Relaxed structures from a DFT study of SiBr3 adsorbed on Si-terminated TaSi2(10-12)

They can include metastable forms and reference structures, such as a clean host or a free molecule. Learned potentials proposed many of the starting structures, and made any amorphous part.

A slab (Br3Si61Ta27), relaxed in rev-vdW-DF2 with the first 45 atoms held:
91
Lattice="14.3049 0 0 -4.6427 10.6756 0 0 0 25" pbc="T T F"
Si 10.787 1.638 6
Si 6.519 2.264 6.038
Si -0.298 5.197 6
Si 9.74 5.822 6.038
Si 2.923 8.755 6
Si -1.344 9.381 6.038
Si 13.721 0.529 6.488
Si 2.636 4.087 6.488
Si 5.857 7.646 6.488
Ta 8.317 0.564 6.88
Si 4.068 1.101 6.86
Ta 11.538 4.123 6.88
Si 7.289 4.66 6.86
Ta 0.454 7.681 6.88
Si 10.509 8.218 6.86
Ta 0.257 3.004 7.31
Ta 3.478 6.563 7.31
Ta 6.698 10.121 7.31
Ta 1.67 0.107 7.74
Ta 4.891 3.665 7.74
Ta 8.112 7.224 7.74
Si 9.069 3.049 7.759
Si -2.015 6.607 7.759
Si 1.205 10.166 7.759
Si 12.182 1.921 8.132
Si 1.098 5.48 8.132
Si 4.319 9.038 8.132
Si 6.761 2.045 8.581
Si 2.493 2.671 8.62
Si 9.981 5.604 8.581
Si 5.714 6.229 8.62
Si -1.103 9.162 8.581
Si 8.935 9.788 8.62
Si 9.695 0.936 9.069
Si -1.389 4.494 9.069
Si 1.831 8.053 9.069
Si 0.042 1.508 9.442
Si 3.263 5.067 9.442
Si 6.483 8.625 9.442
Ta 4.291 0.971 9.461
Ta 7.512 4.53 9.461
Ta 10.733 8.088 9.461
Ta 10.536 3.411 9.891
Ta -0.548 6.97 9.891
Ta 2.672 10.528 9.891
Ta 11.953 0.509 10.306
Si 5.039 3.435 10.313
Ta 0.866 4.071 10.301
Si 8.294 7.01 10.336
Ta 4.077 7.636 10.294
Si -2.819 10.558 10.311
Si 8.178 2.329 10.701
Si 11.391 5.901 10.72
Si 0.307 9.444 10.691
Si 12.783 3.075 11.161
Si 5.896 5.996 11.182
Si 1.694 6.638 11.166
Si 4.908 10.196 11.175
Si 2.706 2.459 11.262
Si 9.148 9.556 11.266
Si 5.644 1.358 11.718
Si 8.87 4.942 11.735
Si -2.227 8.481 11.708
Ta 0.292 1.4 12.025
Ta 3.503 4.965 12.023
Ta 6.706 8.514 12.019
Si 10.412 1.894 12.197
Si -0.666 5.466 12.194
Si 2.536 9.036 12.203
Ta 3.322 0.23 12.391
Ta 6.539 3.794 12.392
Ta 9.752 7.356 12.505
Ta 7.907 0.892 12.834
Ta 0.05 8.031 12.83
Si 1.133 3.825 12.941
Ta 11.157 4.451 12.867
Si 4.349 7.363 12.933
Si 12.201 0.216 12.958
Si 7.208 6.236 13.205
Si -3.701 9.814 13.248
Si 4.153 2.661 13.25
Si 12.757 2.576 13.544
Si 8.841 3.25 13.545
Si 1.696 6.219 13.571
Si -2.148 6.873 13.588
Si 4.865 9.726 13.584
Si 0.999 10.427 13.62
Si 10.742 4.897 15.369
Br 9.227 6.815 15.37
Br 9.617 3.447 16.741
Br -1.934 5.657 16.774

A slab (Br3Si61Ta27), relaxed in rev-vdW-DF2 with the first 45 atoms held:
91
Lattice="14.3049 0 0 -4.6427 10.6756 0 0 0 25" pbc="T T F"
Si 10.787 1.638 6
Si 6.519 2.264 6.038
Si -0.298 5.197 6
Si 9.74 5.822 6.038
Si 2.923 8.755 6
Si -1.344 9.381 6.038
Si 13.721 0.529 6.488
Si 2.636 4.087 6.488
Si 5.857 7.646 6.488
Ta 8.317 0.564 6.88
Si 4.068 1.101 6.86
Ta 11.538 4.123 6.88
Si 7.289 4.66 6.86
Ta 0.454 7.681 6.88
Si 10.509 8.218 6.86
Ta 0.257 3.004 7.31
Ta 3.478 6.563 7.31
Ta 6.698 10.121 7.31
Ta 1.67 0.107 7.74
Ta 4.891 3.665 7.74
Ta 8.112 7.224 7.74
Si 9.069 3.049 7.759
Si -2.015 6.607 7.759
Si 1.205 10.166 7.759
Si 12.182 1.921 8.132
Si 1.098 5.48 8.132
Si 4.319 9.038 8.132
Si 6.761 2.045 8.581
Si 2.493 2.671 8.62
Si 9.981 5.604 8.581
Si 5.714 6.229 8.62
Si -1.103 9.162 8.581
Si 8.935 9.788 8.62
Si 9.695 0.936 9.069
Si -1.389 4.494 9.069
Si 1.831 8.053 9.069
Si 0.042 1.508 9.442
Si 3.263 5.067 9.442
Si 6.483 8.625 9.442
Ta 4.291 0.971 9.461
Ta 7.512 4.53 9.461
Ta 10.733 8.088 9.461
Ta 10.536 3.411 9.891
Ta -0.548 6.97 9.891
Ta 2.672 10.528 9.891
Ta 11.94 0.519 10.294
Si 5.044 3.442 10.311
Ta 0.869 4.068 10.306
Si 8.26 6.994 10.313
Ta 4.087 7.63 10.301
Si -2.791 10.569 10.336
Si 8.17 2.327 10.691
Si 11.399 5.888 10.701
Si 0.307 9.459 10.72
Si 12.771 3.079 11.176
Si 1.699 6.635 11.162
Si 9.117 9.555 11.181
Si 4.915 10.197 11.167
Si 2.706 2.439 11.265
Si 5.926 6.018 11.262
Si 5.636 1.364 11.708
Si 8.865 4.917 11.718
Si -2.214 8.501 11.734
Ta 0.264 1.398 12.019
Ta 3.513 4.959 12.026
Ta 6.724 8.524 12.022
Si 10.399 1.918 12.203
Si -0.673 5.453 12.195
Si 2.555 9.024 12.194
Ta 6.543 3.789 12.391
Ta 9.76 7.353 12.393
Ta 3.31 0.24 12.505
Ta 7.913 0.913 12.83
Ta 11.128 4.452 12.835
Si 12.212 0.245 12.932
Si 4.355 7.382 12.942
Ta 0.072 8.008 12.866
Si 1.117 3.774 12.959
Si 4.163 2.697 13.248
Si 7.374 6.22 13.25
Si -3.877 9.795 13.205
Si 1.67 6.131 13.544
Si -2.244 6.809 13.544
Si 12.726 2.607 13.584
Si 8.862 3.309 13.619
Si 4.914 9.774 13.571
Si 1.071 10.432 13.588
Si -0.34 8.453 15.367
Br -1.864 10.366 15.365
Br -1.455 6.998 16.741
Br 1.283 9.223 16.774

A slab (Br3Si61Ta27), relaxed in rev-vdW-DF2 with the first 45 atoms held:
91
Lattice="14.3049 0 0 -4.6427 10.6756 0 0 0 25" pbc="T T F"
Si 10.787 1.638 6
Si 6.519 2.264 6.038
Si -0.298 5.197 6
Si 9.74 5.822 6.038
Si 2.923 8.755 6
Si -1.344 9.381 6.038
Si 13.721 0.529 6.488
Si 2.636 4.087 6.488
Si 5.857 7.646 6.488
Ta 8.317 0.564 6.88
Si 4.068 1.101 6.86
Ta 11.538 4.123 6.88
Si 7.289 4.66 6.86
Ta 0.454 7.681 6.88
Si 10.509 8.218 6.86
Ta 0.257 3.004 7.31
Ta 3.478 6.563 7.31
Ta 6.698 10.121 7.31
Ta 1.67 0.107 7.74
Ta 4.891 3.665 7.74
Ta 8.112 7.224 7.74
Si 9.069 3.049 7.759
Si -2.015 6.607 7.759
Si 1.205 10.166 7.759
Si 12.182 1.921 8.132
Si 1.098 5.48 8.132
Si 4.319 9.038 8.132
Si 6.761 2.045 8.581
Si 2.493 2.671 8.62
Si 9.981 5.604 8.581
Si 5.714 6.229 8.62
Si -1.103 9.162 8.581
Si 8.935 9.788 8.62
Si 9.695 0.936 9.069
Si -1.389 4.494 9.069
Si 1.831 8.053 9.069
Si 0.042 1.508 9.442
Si 3.263 5.067 9.442
Si 6.483 8.625 9.442
Ta 4.291 0.971 9.461
Ta 7.512 4.53 9.461
Ta 10.733 8.088 9.461
Ta 10.536 3.411 9.891
Ta -0.548 6.97 9.891
Ta 2.672 10.528 9.891
Ta 11.952 0.518 10.301
Si 5.047 3.444 10.311
Ta 0.863 4.073 10.301
Si 8.272 7.005 10.313
Ta 4.088 7.632 10.303
Si -2.82 10.558 10.314
Si 8.18 2.342 10.698
Si 11.398 5.883 10.696
Si 0.314 9.442 10.699
Si 4.925 10.203 11.139
Si 2.702 2.458 11.247
Si 12.777 3.085 11.178
Si 1.691 6.635 11.177
Si 5.92 6.02 11.261
Si 9.145 9.58 11.263
Si 5.658 1.37 11.713
Si 8.875 4.928 11.701
Si -2.215 8.479 11.719
Ta 0.287 1.411 12.027
Ta 3.508 4.962 12.024
Ta 6.732 8.521 12.029
Si 10.406 1.927 12.216
Si -0.682 5.481 12.211
Si 2.545 9.023 12.205
Ta 3.329 0.236 12.388
Ta 6.551 3.798 12.383
Ta 9.77 7.351 12.388
Ta 11.131 4.478 12.842
Ta 0.05 8.019 12.84
Si 12.211 0.275 12.941
Ta 7.935 0.911 12.865
Si 1.134 3.815 12.944
Si 4.33 7.351 12.95
Si 4.132 2.666 13.236
Si 7.381 6.221 13.241
Si -3.713 9.781 13.248
Si 4.909 9.716 13.509
Si 12.763 2.652 13.586
Si 8.873 3.33 13.62
Si 1.669 6.187 13.584
Si -2.219 6.873 13.624
Si 0.991 10.395 13.565
Si 7.917 0.827 15.478
Br 2.972 9.412 16.396
Br 9.863 1.502 16.492
Br 6.332 2.095 16.523

A slab (Br3Si61Ta27), relaxed in rev-vdW-DF2 with the first 45 atoms held:
91
Lattice="14.3049 0 0 -4.6427 10.6756 0 0 0 25" pbc="T T F"
Si 10.787 1.638 6
Si 6.519 2.264 6.038
Si -0.298 5.197 6
Si 9.74 5.822 6.038
Si 2.923 8.755 6
Si -1.344 9.381 6.038
Si 13.721 0.529 6.488
Si 2.636 4.087 6.488
Si 5.857 7.646 6.488
Ta 8.317 0.564 6.88
Si 4.068 1.101 6.86
Ta 11.538 4.123 6.88
Si 7.289 4.66 6.86
Ta 0.454 7.681 6.88
Si 10.509 8.218 6.86
Ta 0.257 3.004 7.31
Ta 3.478 6.563 7.31
Ta 6.698 10.121 7.31
Ta 1.67 0.107 7.74
Ta 4.891 3.665 7.74
Ta 8.112 7.224 7.74
Si 9.069 3.049 7.759
Si -2.015 6.607 7.759
Si 1.205 10.166 7.759
Si 12.182 1.921 8.132
Si 1.098 5.48 8.132
Si 4.319 9.038 8.132
Si 6.761 2.045 8.581
Si 2.493 2.671 8.62
Si 9.981 5.604 8.581
Si 5.714 6.229 8.62
Si -1.103 9.162 8.581
Si 8.935 9.788 8.62
Si 9.695 0.936 9.069
Si -1.389 4.494 9.069
Si 1.831 8.053 9.069
Si 0.042 1.508 9.442
Si 3.263 5.067 9.442
Si 6.483 8.625 9.442
Ta 4.291 0.971 9.461
Ta 7.512 4.53 9.461
Ta 10.733 8.088 9.461
Ta 10.536 3.411 9.891
Ta -0.548 6.97 9.891
Ta 2.672 10.528 9.891
Ta 11.949 0.518 10.301
Si 5.05 3.437 10.316
Ta 0.864 4.077 10.29
Si 8.268 7.002 10.313
Ta 4.086 7.632 10.3
Si -2.814 10.555 10.331
Si 8.181 2.324 10.697
Si 11.4 5.885 10.697
Si 0.314 9.442 10.708
Si 2.669 2.435 11.243
Si 12.77 3.086 11.169
Si 1.689 6.64 11.173
Si 9.133 9.565 11.233
Si 4.917 10.205 11.174
Si 5.922 6.016 11.259
Si 5.65 1.34 11.737
Si 8.872 4.919 11.713
Si -2.215 8.483 11.729
Ta 0.262 1.413 12.017
Ta 3.496 4.972 12.022
Ta 6.728 8.527 12.021
Si 10.411 1.922 12.214
Si -0.679 5.475 12.195
Si 2.568 9.018 12.188
Ta 6.555 3.788 12.388
Ta 9.769 7.348 12.393
Ta 3.326 0.229 12.468
Ta 7.924 0.91 12.838
Ta 11.134 4.476 12.841
Si 12.214 0.274 12.946
Si 1.099 3.81 12.937
Si 4.361 7.379 12.945
Ta 0.054 8.019 12.852
Si 4.152 2.731 13.174
Si 7.375 6.229 13.245
Si -3.761 9.79 13.238
Si 12.784 2.668 13.579
Si 8.875 3.311 13.617
Si 1.663 6.172 13.583
Si -2.209 6.842 13.611
Si 4.903 9.753 13.58
Si 1.073 10.37 13.614
Si 3.053 0.511 15.093
Br 1.373 1.854 15.926
Br 4.865 1.447 16.228
Br -1.883 9.292 16.363

A slab (Br3Si61Ta27), relaxed in rev-vdW-DF2 with the first 45 atoms held:
91
Lattice="14.3049 0 0 -4.6427 10.6756 0 0 0 25" pbc="T T F"
Si 10.787 1.638 6
Si 6.519 2.264 6.038
Si -0.298 5.197 6
Si 9.74 5.822 6.038
Si 2.923 8.755 6
Si -1.344 9.381 6.038
Si 13.721 0.529 6.488
Si 2.636 4.087 6.488
Si 5.857 7.646 6.488
Ta 8.317 0.564 6.88
Si 4.068 1.101 6.86
Ta 11.538 4.123 6.88
Si 7.289 4.66 6.86
Ta 0.454 7.681 6.88
Si 10.509 8.218 6.86
Ta 0.257 3.004 7.31
Ta 3.478 6.563 7.31
Ta 6.698 10.121 7.31
Ta 1.67 0.107 7.74
Ta 4.891 3.665 7.74
Ta 8.112 7.224 7.74
Si 9.069 3.049 7.759
Si -2.015 6.607 7.759
Si 1.205 10.166 7.759
Si 12.182 1.921 8.132
Si 1.098 5.48 8.132
Si 4.319 9.038 8.132
Si 6.761 2.045 8.581
Si 2.493 2.671 8.62
Si 9.981 5.604 8.581
Si 5.714 6.229 8.62
Si -1.103 9.162 8.581
Si 8.935 9.788 8.62
Si 9.695 0.936 9.069
Si -1.389 4.494 9.069
Si 1.831 8.053 9.069
Si 0.042 1.508 9.442
Si 3.263 5.067 9.442
Si 6.483 8.625 9.442
Ta 4.291 0.971 9.461
Ta 7.512 4.53 9.461
Ta 10.733 8.088 9.461
Ta 10.536 3.411 9.891
Ta -0.548 6.97 9.891
Ta 2.672 10.528 9.891
Ta 11.955 0.512 10.301
Si 5.046 3.441 10.308
Ta 0.863 4.071 10.296
Si 8.281 6.999 10.33
Ta 4.081 7.635 10.298
Si -2.805 10.572 10.31
Si 8.18 2.325 10.694
Si 11.394 5.889 10.702
Si 0.317 9.439 10.692
Si 12.766 3.088 11.165
Si 5.903 5.997 11.209
Si 1.693 6.642 11.168
Si 4.91 10.208 11.177
Si 2.708 2.462 11.252
Si 9.115 9.554 11.311
Si 5.659 1.365 11.71
Si 8.863 4.913 11.732
Si -2.225 8.454 11.749
Ta 0.283 1.444 11.995
Ta 3.505 4.965 12.021
Ta 6.704 8.52 12.019
Si 10.395 1.923 12.207
Si -0.666 5.474 12.188
Si 2.542 9.043 12.204
Ta 3.351 0.231 12.369
Ta 6.541 3.781 12.382
Ta 9.752 7.316 12.451
Ta 7.916 0.918 12.841
Ta 11.138 4.462 12.832
Ta 0.05 8.034 12.838
Si 12.198 0.264 12.94
Si 1.132 3.825 12.943
Si 4.338 7.381 12.939
Si 4.148 2.661 13.243
Si 7.268 6.219 13.2
Si -3.648 9.927 13.225
Si 12.787 2.652 13.57
Si 8.872 3.308 13.626
Si 1.689 6.208 13.569
Si -2.163 6.81 13.611
Si 4.882 9.749 13.583
Si 1.01 10.432 13.61
Br 9.215 7.447 15.499
Si -4.137 9.553 15.486
Br 13.325 0.236 16.489
Br -2.327 9.479 16.793
